Relaxed structures: P63/mmc Sr(0001) on I4/mcm Nb5Si3(100)

10 cells of Sr(0001) on 3 of Nb5Si3(100), with [5-4-10] along [01-1]; the film is strained by −0.1% and −3.9% in the plane and +0.3% along its normal. The learned potential PET-MAD placed the film on the substrate, for up to three pairs of terminations. DFT then relaxed up to 6 Å on each side of the interface, with the rest of the substrate held and the rest of the film rigid, and the same atoms of each slab alone.

The interface (Nb90Si54Sr40), relaxed in r2SCAN+rVV10:
184
Lattice="5.0515 10.0308 0 -10.103 10.0308 0 0 0 40.32" pbc="T T F"
Nb 0.005 2.696 6.907
Nb -2.52 7.335 6.907
Nb 2.531 7.335 6.907
Nb -5.046 12.727 6.907
Nb 0.005 12.727 6.907
Nb -2.52 17.365 6.907
Si -3.784 5.016 7.332
Si -1.257 5.016 7.334
Si 1.268 5.016 7.332
Si -6.308 15.047 7.334
Si -3.784 15.047 7.332
Si -1.257 15.047 7.334
Nb -8.843 10.026 7.557
Nb -6.314 10.037 7.556
Nb -3.792 10.026 7.557
Nb -1.262 10.037 7.556
Nb 1.26 10.026 7.557
Nb 3.789 10.037 7.556
Nb -2.519 2.828 8.244
Nb -5.045 7.205 8.245
Nb 0.007 7.205 8.245
Nb -7.57 12.858 8.244
Nb -2.519 12.858 8.244
Nb -5.045 17.235 8.245
Si 0 1.645 9.188
Si -7.573 8.387 9.187
Si -2.521 8.387 9.187
Si 2.53 8.387 9.187
Si -5.051 11.676 9.188
Si 0 11.676 9.188
Nb 0.005 4.263 9.632
Nb -2.522 5.771 9.63
Nb 2.53 5.771 9.63
Nb -5.046 14.293 9.632
Nb 0.005 14.293 9.632
Nb -2.522 15.802 9.63
Nb -5.053 9.267 10.322
Nb -0.001 9.267 10.322
Nb -7.578 10.799 10.322
Nb -2.527 10.799 10.322
Nb 2.525 10.799 10.322
Nb -5.053 19.298 10.322
Si -2.527 3.377 10.832
Si -5.053 6.655 10.833
Si -0.002 6.655 10.833
Si -7.578 13.408 10.832
Si -2.527 13.408 10.832
Si -5.053 16.686 10.833
Nb 0 2.197 11.73
Nb -7.577 7.834 11.73
Nb -2.526 7.834 11.73
Nb 2.526 7.834 11.73
Nb -5.051 12.227 11.73
Nb 0 12.227 11.73
Nb -3.789 5.015 12.496
Nb -1.263 5.015 12.496
Nb 1.263 5.015 12.496
Si -8.84 10.031 12.496
Si -6.314 10.031 12.496
Si -3.789 10.031 12.496
Si -1.263 10.031 12.496
Si 1.263 10.031 12.496
Si 3.789 10.031 12.496
Nb -6.314 15.046 12.496
Nb -3.789 15.046 12.496
Nb -1.263 15.046 12.496
Nb -5.051 7.834 13.262
Nb 0 7.834 13.262
Nb -7.577 12.227 13.262
Nb -2.526 12.228 13.262
Nb 2.526 12.227 13.262
Nb -5.051 17.865 13.262
Si 0 3.365 14.146
Si -2.526 6.666 14.146
Si 2.526 6.666 14.146
Si -5.051 13.396 14.146
Si 0 13.396 14.146
Si -2.526 16.697 14.146
Nb 0 0.765 14.693
Nb -7.577 9.265 14.693
Nb -2.526 9.265 14.693
Nb 2.526 9.265 14.693
Nb -5.051 10.796 14.693
Nb 0 10.796 14.693
Nb -2.526 4.25 15.315
Nb -5.051 5.781 15.315
Nb 0 5.781 15.315
Nb -7.577 14.281 15.315
Nb -2.526 14.281 15.315
Nb -5.051 15.812 15.315
Si 2.525 11.685 15.841
Si -5.05 18.408 15.842
Si -5.048 8.365 15.871
Si -0.006 8.366 15.864
Si -7.572 11.697 15.869
Si -2.53 11.694 15.867
Nb 0.006 2.829 16.731
Nb -2.526 7.205 16.748
Nb 2.521 7.203 16.728
Nb -5.052 12.857 16.748
Nb -0.007 12.857 16.732
Nb -2.518 17.236 16.735
Si -3.8 5.011 17.542
Si -1.253 5.012 17.541
Nb -8.84 10.03 17.478
Nb -6.313 10.031 17.481
Nb -3.789 10.031 17.483
Nb -1.264 10.03 17.479
Nb 1.263 10.032 17.475
Nb 3.789 10.032 17.473
Si -6.325 15.051 17.542
Si -3.778 15.05 17.542
Si 1.265 5.016 17.551
Si -1.261 15.046 17.552
Nb -2.524 2.825 18.221
Nb -5.052 17.238 18.222
Nb -5.049 7.19 18.316
Nb 0 7.192 18.298
Nb -7.576 12.873 18.314
Nb -2.528 12.868 18.301
Si -0.001 1.633 19.16
Si -7.582 8.413 19.175
Si -2.523 8.417 19.178
Si 2.527 8.4 19.157
Si -5.054 11.643 19.181
Si 0.005 11.651 19.17
Nb 0.015 4.212 19.737
Nb -2.531 5.811 19.698
Nb 2.513 5.827 19.741
Nb -0.007 14.23 19.738
Nb -5.049 14.251 19.698
Nb -2.515 15.857 19.735
Nb -5.056 9.195 20.149
Nb 0.025 9.198 20.147
Nb -7.602 10.872 20.148
Nb -2.516 10.857 20.149
Nb 2.534 10.819 20.151
Nb -5.065 19.278 20.152
Si -2.509 3.353 20.768
Si -5.049 16.712 20.767
Si -0.083 6.605 20.934
Si -2.599 13.457 20.936
Si -4.981 6.585 20.972
Si -7.499 13.477 20.969
Sr -0.073 1.682 22.512
Sr -7.66 8.358 22.461
Sr -2.506 8.422 22.482
Sr 2.589 8.35 22.512
Sr -5.052 11.639 22.477
Sr 0.071 11.714 22.462
Sr -2.625 4.964 23.2
Sr -5.151 15.101 23.2
Sr 1.173 5.029 23.26
Sr -1.355 15.037 23.276
Sr -5.286 8.41 26.168
Sr -2.402 11.612 26.17
Sr -9.419 9.424 26.349
Sr 1.71 10.578 26.361
Sr -6.49 12.518 26.426
Sr -1.215 7.494 26.459
Sr -0.382 3.459 26.702
Sr 2.775 6.525 26.715
Sr -4.369 4.463 26.8
Sr -3.345 15.552 26.802
Sr -2.572 2.751 30.103
Sr 0.458 5.76 30.103
Sr -3.583 6.763 30.103
Sr -7.624 7.766 30.103
Sr 3.489 8.769 30.103
Sr -0.552 9.772 30.103
Sr -4.593 10.775 30.103
Sr -8.634 11.778 30.103
Sr -1.562 13.785 30.103
Sr -5.603 14.788 30.103
Sr -0.29 3.474 33.557
Sr -4.331 4.477 33.557
Sr 2.741 6.483 33.557
Sr -1.301 7.486 33.557
Sr -5.342 8.489 33.557
Sr -9.383 9.492 33.557
Sr 1.73 10.495 33.557
Sr -2.311 11.498 33.557
Sr -6.352 12.502 33.557
Sr -3.321 15.511 33.557

The strained slab of P63/mmc Sr(0001) alone (Sr40), relaxed in r2SCAN+rVV10:
40
Lattice="5.0515 10.0308 0 -10.103 10.0308 0 0 0 24" pbc="T T F"
Sr -2.615 2.761 6.78
Sr 0.421 5.772 6.775
Sr -3.624 6.767 6.781
Sr -7.664 7.773 6.787
Sr 3.45 8.78 6.777
Sr -0.594 9.78 6.78
Sr -4.633 10.78 6.785
Sr -8.673 11.787 6.781
Sr -1.607 13.791 6.784
Sr -5.645 14.795 6.787
Sr -0.348 3.494 10.234
Sr -4.395 4.49 10.24
Sr 2.682 6.499 10.239
Sr -1.361 7.503 10.235
Sr -5.403 8.5 10.244
Sr -9.446 9.507 10.24
Sr 1.669 10.513 10.237
Sr -2.372 11.511 10.243
Sr -6.41 12.514 10.243
Sr -3.381 15.523 10.243
Sr -2.545 2.753 13.771
Sr 0.485 5.762 13.771
Sr -3.556 6.766 13.771
Sr -7.597 7.769 13.771
Sr 3.516 8.772 13.771
Sr -0.525 9.775 13.771
Sr -4.566 10.778 13.771
Sr -8.607 11.781 13.771
Sr -1.535 13.787 13.771
Sr -5.576 14.79 13.771
Sr -0.263 3.476 17.225
Sr -4.304 4.479 17.225
Sr 2.768 6.486 17.225
Sr -1.273 7.489 17.225
Sr -5.315 8.492 17.225
Sr -9.356 9.495 17.225
Sr 1.757 10.498 17.225
Sr -2.284 11.501 17.225
Sr -6.325 12.504 17.225
Sr -3.294 15.513 17.225

The interface (Nb90Si54Sr40), relaxed in r2SCAN+rVV10:
184
Lattice="5.0515 10.0308 0 -10.103 10.0308 0 0 0 40.32" pbc="T T F"
Nb -5.052 9.311 6.664
Nb 0 9.311 6.664
Nb -7.581 10.745 6.667
Nb -2.529 10.745 6.667
Nb 2.522 10.745 6.667
Nb -5.052 19.342 6.664
Si -2.53 3.23 7.108
Si -5.058 6.802 7.109
Si -0.007 6.802 7.109
Si -7.581 13.261 7.108
Si -2.53 13.261 7.108
Si -5.058 16.833 7.109
Nb 0.002 2.168 7.878
Nb -7.58 7.868 7.876
Nb -2.528 7.868 7.876
Nb 2.523 7.868 7.876
Nb -5.049 12.199 7.878
Nb 0.002 12.199 7.878
Nb -3.789 5.018 8.646
Nb -1.262 5.014 8.65
Nb 1.263 5.018 8.646
Nb -6.314 15.045 8.65
Nb -3.789 15.048 8.646
Nb -1.262 15.045 8.65
Si -8.84 10.031 8.758
Si -6.314 10.03 8.756
Si -3.788 10.031 8.758
Si -1.262 10.03 8.756
Si 1.263 10.031 8.758
Si 3.789 10.03 8.756
Nb -5.052 7.864 9.534
Nb 0 7.864 9.534
Nb -7.574 12.199 9.534
Nb -2.523 12.199 9.534
Nb 2.529 12.199 9.534
Nb -5.052 17.895 9.534
Si 0.003 3.369 10.315
Si -2.526 6.664 10.313
Si 2.525 6.664 10.313
Si -5.048 13.4 10.315
Si 0.003 13.4 10.315
Si -2.526 16.695 10.313
Nb 0.001 0.781 10.911
Nb -7.575 9.252 10.909
Nb -2.523 9.252 10.909
Nb 2.528 9.252 10.909
Nb -5.05 10.812 10.911
Nb 0.001 10.812 10.911
Nb -2.525 4.253 11.502
Nb -5.051 5.782 11.503
Nb 0 5.782 11.503
Nb -7.577 14.284 11.502
Nb -2.525 14.284 11.502
Nb -5.051 15.813 11.503
Si -5.051 8.381 12.06
Si 0 8.381 12.06
Si -7.577 11.681 12.06
Si -2.526 11.681 12.06
Si 2.526 11.681 12.06
Si -5.051 18.411 12.06
Nb 0 2.819 12.945
Nb -2.526 7.212 12.945
Nb 2.526 7.212 12.945
Nb -5.051 12.85 12.945
Nb 0 12.849 12.945
Nb -2.526 17.243 12.945
Si -3.789 5.015 13.711
Si -1.263 5.015 13.711
Si 1.263 5.015 13.711
Nb -8.84 10.031 13.711
Nb -6.314 10.031 13.711
Nb -3.789 10.031 13.711
Nb -1.263 10.031 13.711
Nb 1.263 10.031 13.711
Nb 3.789 10.031 13.711
Si -6.314 15.046 13.711
Si -3.789 15.046 13.711
Si -1.263 15.046 13.711
Nb -2.526 2.819 14.476
Nb -5.051 7.212 14.476
Nb 0 7.212 14.476
Nb -7.577 12.85 14.476
Nb -2.526 12.85 14.476
Nb -5.051 17.243 14.476
Si 0 1.65 15.361
Si -7.577 8.381 15.361
Si -2.526 8.381 15.361
Si 2.526 8.381 15.361
Si -5.051 11.681 15.361
Si 0 11.681 15.361
Nb 0.002 4.254 15.926
Nb -2.529 5.787 15.918
Nb 2.523 5.779 15.922
Nb -5.052 14.297 15.929
Nb 0 14.299 15.925
Nb -2.531 15.821 15.924
Nb -0.004 9.254 16.549
Nb -2.528 10.811 16.545
Nb 2.528 10.808 16.544
Nb -5.06 9.26 16.551
Nb -7.583 10.798 16.551
Nb -5.054 19.289 16.553
Si -2.527 3.393 17.085
Si -0.005 6.649 17.108
Si -5.063 6.668 17.116
Si -7.584 13.405 17.096
Si -2.525 13.428 17.089
Si -5.058 16.696 17.122
Nb -0.006 2.161 17.902
Nb -2.539 7.867 17.908
Nb 2.522 7.86 17.917
Nb -5.067 12.197 17.889
Nb -0.01 12.218 17.898
Nb -7.591 7.85 17.959
Si -8.859 10.033 18.737
Si -6.318 10.032 18.728
Si -3.792 10.038 18.731
Si -1.27 10.04 18.72
Si 3.774 10.019 18.733
Si 1.25 10.05 18.71
Nb -3.785 5.031 18.774
Nb -1.261 5.004 18.792
Nb 1.259 5.005 18.788
Nb -6.319 15.043 18.776
Nb -3.794 15.044 18.796
Nb -1.265 15.056 18.794
Nb -2.531 12.224 19.448
Nb -5.044 7.872 19.547
Nb -0.001 7.864 19.514
Nb -7.577 12.215 19.501
Nb 2.533 12.228 19.451
Nb -5.067 17.879 19.57
Si -0.002 3.185 20.341
Si -2.459 6.816 20.327
Si 2.497 6.802 20.338
Si -5.036 13.224 20.294
Si 0.016 13.286 20.327
Si -2.537 16.785 20.431
Nb -7.583 9.307 20.831
Nb 2.43 9.307 20.845
Nb -0.016 10.815 20.841
Nb -0.038 0.697 20.872
Nb -2.504 9.314 20.853
Nb -5.072 10.765 20.86
Sr 0.067 5.663 22.244
Sr -4.695 5.774 22.228
Sr -5.482 15.497 22.261
Sr -2.407 12.824 22.721
Sr 2.468 12.463 22.791
Sr -7.808 12.015 23.013
Sr -0.134 9.226 23.594
Sr -7.657 7.72 23.658
Sr 3.992 9.06 23.684
Sr -4.273 9.446 23.758
Sr 2.579 5.984 26.359
Sr 0.5 13.973 26.412
Sr -0.38 2.904 26.514
Sr -1.533 6.87 26.61
Sr -3.537 14.987 26.596
Sr -6.367 11.897 26.81
Sr 1.68 10.028 27.04
Sr -2.342 10.981 26.977
Sr -5.473 7.842 27.107
Sr -4.366 19.009 27.114
Sr 0.389 5.2 30.346
Sr -3.652 6.204 30.346
Sr 3.42 8.21 30.346
Sr -0.621 9.213 30.346
Sr -4.662 10.216 30.346
Sr -8.704 11.219 30.346
Sr 2.41 12.222 30.346
Sr -1.631 13.225 30.346
Sr -5.673 14.228 30.346
Sr -2.642 17.237 30.346
Sr -0.359 2.914 33.8
Sr 2.671 5.923 33.8
Sr -1.37 6.926 33.8
Sr -5.411 7.93 33.8
Sr 1.661 9.936 33.8
Sr -2.38 10.939 33.8
Sr -6.421 11.942 33.8
Sr 0.651 13.948 33.8
Sr -3.39 14.951 33.8
Sr -4.401 18.963 33.8

The interface (Nb90Si54Sr40), relaxed in r2SCAN+rVV10:
184
Lattice="5.0515 10.0308 0 -10.103 10.0308 0 0 0 40.32" pbc="T T F"
Si -0.003 1.534 6.768
Si -7.581 8.493 6.765
Si -2.529 8.493 6.765
Si 2.522 8.493 6.765
Si -5.054 11.565 6.768
Si -0.003 11.565 6.768
Nb 0 4.095 7.373
Nb -2.531 5.937 7.369
Nb 2.521 5.937 7.369
Nb -5.051 14.126 7.373
Nb 0 14.126 7.373
Nb -2.531 15.968 7.369
Nb -5.048 9.186 7.799
Nb 0.003 9.186 7.799
Nb -7.577 10.871 7.795
Nb -2.526 10.871 7.795
Nb 2.526 10.871 7.795
Nb -5.048 19.217 7.799
Si -2.526 3.43 8.335
Si -5.057 6.596 8.332
Si -0.005 6.596 8.332
Si -7.577 13.461 8.335
Si -2.526 13.461 8.335
Si -5.057 16.627 8.332
Nb 0.004 2.236 9.306
Nb -7.58 7.793 9.306
Nb -2.528 7.793 9.306
Nb 2.523 7.793 9.306
Nb -5.047 12.267 9.306
Nb 0.004 12.267 9.306
Nb -3.789 5.017 10.043
Nb -1.264 5.015 10.046
Nb 1.262 5.017 10.043
Si -8.839 10.03 9.983
Si -6.314 10.03 9.982
Si -3.787 10.03 9.983
Si -1.263 10.03 9.982
Si 1.264 10.03 9.983
Si 3.789 10.03 9.982
Nb -6.316 15.046 10.046
Nb -3.789 15.048 10.043
Nb -1.264 15.046 10.046
Nb -5.053 7.817 10.793
Nb -0.001 7.817 10.793
Nb -7.574 12.245 10.797
Nb -2.522 12.245 10.797
Nb 2.529 12.245 10.797
Nb -5.053 17.848 10.793
Si 0.003 3.367 11.683
Si -2.528 6.663 11.684
Si 2.524 6.663 11.684
Si -5.049 13.398 11.683
Si 0.003 13.398 11.683
Si -2.528 16.694 11.684
Nb 0 0.765 12.209
Nb -7.577 9.265 12.209
Nb -2.526 9.265 12.209
Nb 2.526 9.265 12.209
Nb -5.051 10.796 12.209
Nb 0 10.796 12.209
Nb -2.526 4.25 12.831
Nb -5.051 5.781 12.831
Nb 0 5.781 12.831
Nb -7.577 14.281 12.831
Nb -2.526 14.281 12.831
Nb -5.051 15.812 12.831
Si -5.051 8.381 13.377
Si 0 8.381 13.377
Si -7.577 11.681 13.377
Si -2.526 11.681 13.377
Si 2.526 11.681 13.377
Si -5.051 18.411 13.377
Nb 0 2.819 14.262
Nb -2.526 7.212 14.262
Nb 2.526 7.212 14.262
Nb -5.051 12.85 14.262
Nb 0 12.849 14.262
Nb -2.526 17.243 14.262
Si -3.789 5.015 15.027
Si -1.263 5.015 15.027
Si 1.263 5.015 15.027
Nb -8.84 10.031 15.027
Nb -6.314 10.031 15.027
Nb -3.789 10.031 15.027
Nb -1.263 10.031 15.027
Nb 1.263 10.031 15.027
Nb 3.789 10.031 15.027
Si -6.314 15.046 15.027
Si -3.789 15.046 15.027
Si -1.263 15.046 15.027
Nb -2.526 2.81 15.781
Nb -5.051 7.223 15.782
Nb -0.001 7.224 15.78
Nb -7.577 12.839 15.779
Nb -2.526 12.838 15.783
Nb -5.053 17.253 15.781
Si -0.001 1.645 16.704
Si -7.58 8.389 16.7
Si -2.525 8.389 16.713
Si 2.525 8.387 16.705
Si -5.055 11.675 16.708
Si 0.001 11.674 16.701
Nb -0.004 4.248 17.205
Nb -2.525 5.783 17.214
Nb 2.526 5.785 17.205
Nb -5.055 14.281 17.212
Nb -0.001 14.275 17.209
Nb -2.526 15.821 17.206
Nb -5.053 9.284 17.924
Nb -0.004 9.29 17.927
Nb -7.583 10.772 17.918
Nb -2.536 10.783 17.927
Nb 2.524 10.772 17.922
Nb -5.064 19.322 17.919
Si -2.518 3.353 18.324
Si -5.072 6.66 18.328
Si 0.01 6.669 18.324
Si -7.607 13.39 18.32
Si -2.521 13.412 18.329
Si -5.045 16.71 18.324
Nb -0.013 2.199 19.297
Nb -7.595 7.821 19.284
Nb -2.536 7.836 19.312
Nb 2.527 7.838 19.301
Nb -5.069 12.228 19.302
Nb 0.011 12.245 19.283
Nb -3.787 5.005 19.91
Nb -1.269 5.024 19.925
Nb -6.312 15.035 19.892
Nb -3.794 15.063 19.949
Nb 1.268 5.024 19.97
Nb -1.26 15.043 19.993
Si -8.854 10.017 20.214
Si -6.341 10.023 20.216
Si -3.802 10.029 20.231
Si -1.257 10.049 20.216
Si 3.782 10.032 20.238
Si 1.262 10.057 20.227
Nb -2.547 12.31 20.64
Nb -5.061 7.747 20.65
Nb 0.005 7.754 20.652
Nb -7.608 12.326 20.656
Nb 2.548 12.343 20.673
Nb -5.083 17.758 20.668
Sr -7.646 8.406 22.74
Sr 0.07 1.417 22.822
Sr 2.418 8.629 22.842
Sr -5.166 11.381 22.812
Sr 0.013 11.71 22.766
Sr -2.424 8.782 22.87
Sr -0.39 5.172 23.193
Sr -4.169 5.379 23.216
Sr -6.657 15.012 23.164
Sr -2.882 14.658 23.28
Sr -7.535 12.055 26.333
Sr -5.373 18.924 26.401
Sr -1.587 2.903 26.476
Sr -6.302 7.956 26.472
Sr -3.405 11.11 26.501
Sr 0.582 9.914 26.573
Sr -2.391 6.968 26.731
Sr 1.571 5.993 26.756
Sr -0.471 13.966 26.786
Sr -4.51 15.044 26.831
Sr 0.349 1.217 30.15
Sr -0.661 5.23 30.15
Sr -4.702 6.233 30.15
Sr 2.37 8.239 30.15
Sr -1.671 9.242 30.15
Sr -5.712 10.245 30.15
Sr 1.36 12.251 30.15
Sr -2.681 13.254 30.15
Sr -6.723 14.257 30.15
Sr -3.692 17.267 30.15
Sr -1.409 2.944 33.603
Sr 1.621 5.953 33.603
Sr -2.42 6.956 33.603
Sr -6.461 7.959 33.603
Sr 0.611 9.965 33.603
Sr -3.43 10.968 33.603
Sr -7.471 11.971 33.603
Sr -0.399 13.977 33.603
Sr -4.44 14.981 33.603
Sr -5.451 18.993 33.603
